Relaxed structures: Sr3TaTi2O9

One point defect at a time was put into Sr3TaTi2O9: O vacancy (next to 2 Ti); Sr vacancy (site 1 of 2); Sr vacancy (site 2 of 2). The perfect cell has 30 atoms. Its lattice was held, and the atoms relaxed.

Sr3TaTi2O9 (P-3m1), relaxed in r2SCAN:
{"group": "P-3m1", "cell": {"a": 5.589, "c": 6.855}, "sites": [["O", "3e", 0, 0.5, 0], ["O", "6i", 0.167, 0.334, 0.6674], ["Sr", "1a", 0, 0, 0], ["Sr", "2d", "1/3", "2/3", 0.3269], ["Ta", "1b", 0, 0, 0.5], ["Ti", "2d", "1/3", "2/3", 0.841]]}

Sr3TaTi2O9 (P-3m1), relaxed in PBEsol:
{"group": "P-3m1", "cell": {"a": 5.565, "c": 6.828}, "sites": [["O", "3e", 0, 0.5, 0], ["O", "6i", 0.1674, 0.3348, 0.3321], ["Sr", "1a", 0, 0, 0], ["Sr", "2d", "1/3", "2/3", 0.6738], ["Ta", "1b", 0, 0, 0.5], ["Ti", "2d", "1/3", "2/3", 0.1592]]}

Sr3TaTi2O9 (P-3m1), relaxed in r2SCAN+D3(BJ)-ATM:
{"group": "P-3m1", "cell": {"a": 5.577, "c": 6.841}, "sites": [["O", "3e", 0, 0.5, 0], ["O", "6i", 0.1671, 0.3342, 0.6674], ["Sr", "1a", 0, 0, 0], ["Sr", "2d", "1/3", "2/3", 0.3269], ["Ta", "1b", 0, 0, 0.5], ["Ti", "2d", "1/3", "2/3", 0.841]]}

A neutral O vacancy (next to 2 Ti) in Sr3TaTi2O9 (P-3m1), 30-atom cell, relaxed in r2SCAN:
{"group": "C2/m", "cell": {"a": 9.68, "b": 5.589, "c": 13.711, "beta": 90.0}, "sites": [["O", "2d", 0, 0.5, 0.5], ["O", "4e", 0.25, 0.25, 0], ["O", "4f", 0.25, 0.25, 0.5], ["O", "4i", 0.1709, 0, 0.3287], ["O", "4i", 0.1759, 0, 0.8265], ["O", "8j", 0.0743, 0.2508, 0.1607], ["O", "8j", 0.0791, 0.2505, 0.6652], ["Sr", "2a", 0, 0, 0], ["Sr", "2c", 0, 0, 0.5], ["Sr", "4i", 0.1672, 0.5, 0.3386], ["Sr", "4i", 0.1675, 0.5, 0.8333], ["Ta", "4i", 0.0003, 0, 0.7503], ["Ti", "4i", 0.1652, 0.5, 0.5796], ["Ti", "4i", 0.1673, 0.5, 0.0805]]}

A neutral O vacancy (next to 2 Ti) in Sr3TaTi2O9 (P-3m1), 30-atom cell, relaxed in PBEsol:
{"group": "C2/m", "cell": {"a": 9.64, "b": 5.565, "c": 13.656, "beta": 90.0}, "sites": [["O", "2d", 0, 0.5, 0.5], ["O", "4e", 0.25, 0.25, 0], ["O", "4f", 0.25, 0.25, 0.5], ["O", "4i", 0.1717, 0, 0.3278], ["O", "4i", 0.1798, 0, 0.8252], ["O", "8j", 0.0715, 0.2512, 0.1588], ["O", "8j", 0.0788, 0.2512, 0.665], ["Sr", "2a", 0, 0, 0], ["Sr", "2c", 0, 0, 0.5], ["Sr", "4i", 0.167, 0.5, 0.3406], ["Sr", "4i", 0.1677, 0.5, 0.8324], ["Ta", "4i", 0.0005, 0, 0.7506], ["Ti", "4i", 0.1651, 0.5, 0.5801], ["Ti", "4i", 0.169, 0.5, 0.0818]]}

A neutral O vacancy (next to 2 Ti) in Sr3TaTi2O9 (P-3m1), 30-atom cell, relaxed in r2SCAN+D3(BJ)-ATM:
{"group": "C2/m", "cell": {"a": 9.659, "b": 5.577, "c": 13.681, "beta": 90.0}, "sites": [["O", "2d", 0, 0.5, 0.5], ["O", "4e", 0.25, 0.25, 0], ["O", "4f", 0.25, 0.25, 0.5], ["O", "4i", 0.1708, 0, 0.6714], ["O", "4i", 0.1767, 0, 0.1737], ["O", "8j", 0.0737, 0.2509, 0.8396], ["O", "8j", 0.0793, 0.2507, 0.3349], ["Sr", "2a", 0, 0, 0], ["Sr", "2c", 0, 0, 0.5], ["Sr", "4i", 0.1669, 0.5, 0.6614], ["Sr", "4i", 0.1679, 0.5, 0.1666], ["Ta", "4i", 0.0007, 0, 0.2496], ["Ti", "4i", 0.1653, 0.5, 0.4203], ["Ti", "4i", 0.1667, 0.5, 0.9197]]}

A neutral Sr vacancy (site 1 of 2) in Sr3TaTi2O9 (P-3m1), 30-atom cell, relaxed in r2SCAN:
{"group": "P-3m1", "cell": {"a": 5.589, "c": 13.711}, "sites": [["O", "3e", 0, 0.5, 0], ["O", "3f", 0, 0.5, 0.5], ["O", "6i", 0.1668, 0.3336, 0.3351], ["O", "6i", 0.172, 0.344, 0.8284], ["Sr", "1b", 0, 0, 0.5], ["Sr", "2d", "1/3", "2/3", 0.1596], ["Sr", "2d", "1/3", "2/3", 0.6661], ["Ta", "2c", 0, 0, 0.2421], ["Ti", "2d", "1/3", "2/3", 0.4176], ["Ti", "2d", "1/3", "2/3", 0.9267]]}

A neutral Sr vacancy (site 1 of 2) in Sr3TaTi2O9 (P-3m1), 30-atom cell, relaxed in PBEsol:
{"group": "P-3m1", "cell": {"a": 5.565, "c": 13.656}, "sites": [["O", "3e", 0, 0.5, 0], ["O", "3f", 0, 0.5, 0.5], ["O", "6i", 0.1668, 0.3336, 0.3354], ["O", "6i", 0.1726, 0.3452, 0.8284], ["Sr", "1b", 0, 0, 0.5], ["Sr", "2d", "1/3", "2/3", 0.1589], ["Sr", "2d", "1/3", "2/3", 0.6665], ["Ta", "2c", 0, 0, 0.2426], ["Ti", "2d", "1/3", "2/3", 0.4179], ["Ti", "2d", "1/3", "2/3", 0.9263]]}

A neutral Sr vacancy (site 1 of 2) in Sr3TaTi2O9 (P-3m1), 30-atom cell, relaxed in r2SCAN+D3(BJ)-ATM:
{"group": "P-3m1", "cell": {"a": 5.577, "c": 13.681}, "sites": [["O", "3e", 0, 0.5, 0], ["O", "3f", 0, 0.5, 0.5], ["O", "6i", 0.1668, 0.3336, 0.3352], ["O", "6i", 0.1722, 0.3443, 0.8285], ["Sr", "1b", 0, 0, 0.5], ["Sr", "2d", "1/3", "2/3", 0.1595], ["Sr", "2d", "1/3", "2/3", 0.6661], ["Ta", "2c", 0, 0, 0.2421], ["Ti", "2d", "1/3", "2/3", 0.4176], ["Ti", "2d", "1/3", "2/3", 0.9266]]}

A neutral Sr vacancy (site 2 of 2) in Sr3TaTi2O9 (P-3m1), 30-atom cell, relaxed in r2SCAN:
29
Lattice="5.5889 0 0 -2.7944 4.8401 0 0 0 13.7106" pbc="T T T"
Sr 0 0 0.035
Ti 2.794 1.613 1.16
O 1.407 0.812 2.289
O 4.182 0.812 2.289
O 2.794 3.215 2.289
Ta 0 0 3.331
Sr 2.794 1.613 4.503
O 0 1.577 4.654
O -1.429 4.051 4.654
O 1.429 4.051 4.654
Ti 0 3.227 5.607
Sr 0 0 6.826
O 2.794 0.002 6.874
O 1.399 2.419 6.874
O 4.19 2.419 6.874
Ti 2.794 1.613 7.886
O 1.401 0.809 9.144
O 4.188 0.809 9.144
Sr 0 3.227 9.091
O 2.794 3.222 9.144
Ta 0 0 10.305
O 0 1.618 11.438
O -1.393 4.031 11.438
O 1.393 4.031 11.438
Sr 2.794 1.613 11.465
Ti 0 3.227 12.754
O 2.794 0.042 13.657
O 1.434 2.399 13.657
O 4.155 2.399 13.657

A neutral Sr vacancy (site 2 of 2) in Sr3TaTi2O9 (P-3m1), 30-atom cell, relaxed in PBEsol:
29
Lattice="5.5654 0 0 -2.7827 4.8198 0 0 0 13.656" pbc="T T T"
Sr 0 0 0.04
Ti 2.783 1.607 1.154
O 1.404 0.811 2.277
O 4.161 0.811 2.277
O 2.783 3.198 2.277
Ta 0 0 3.326
Sr 2.783 1.607 4.482
O 0 1.57 4.64
O -1.423 4.035 4.64
O 1.423 4.035 4.64
Ti 0 3.213 5.6
Sr 0 0 6.794
O -1.389 2.411 6.848
O 1.389 2.411 6.848
O 0 4.817 6.848
Ti 2.783 1.607 7.86
O 1.399 0.808 9.103
O 4.167 0.808 9.103
Sr 0 3.213 9.054
O 2.783 3.205 9.103
Ta 0 0 10.263
O 0 1.616 11.391
Sr 2.783 1.607 11.431
O -1.383 4.012 11.391
O 1.383 4.012 11.391
Ti 0 3.213 12.698
O 2.783 0.044 13.597
O 1.43 2.388 13.597
O 4.136 2.388 13.597

A neutral Sr vacancy (site 2 of 2) in Sr3TaTi2O9 (P-3m1), 30-atom cell, relaxed in r2SCAN+D3(BJ)-ATM:
29
Lattice="5.5769 0 0 -2.7885 4.8297 0 0 0 13.6811" pbc="T T T"
Sr 0 0 0.038
Ti 2.788 1.61 1.159
O 1.405 0.811 2.283
O 4.172 0.811 2.283
O 2.788 3.207 2.283
Ta 0 0 3.327
Sr 2.788 1.61 4.496
O 0 1.574 4.644
O -1.425 4.043 4.644
O 1.425 4.043 4.644
Ti 0 3.22 5.6
Sr 0 0 6.813
O 2.788 0.001 6.859
O 1.395 2.415 6.859
O 4.182 2.415 6.859
Ti 2.788 1.61 7.871
O 1.399 0.808 9.122
O 4.178 0.808 9.122
Sr 0 3.22 9.074
O 2.788 3.214 9.122
Ta 0 0 10.284
O 0 1.616 11.411
Sr 2.788 1.61 11.443
O -1.389 4.022 11.411
O 1.389 4.022 11.411
Ti 0 3.22 12.728
O 2.788 0.043 13.626
O 1.431 2.394 13.626
O 4.146 2.394 13.626
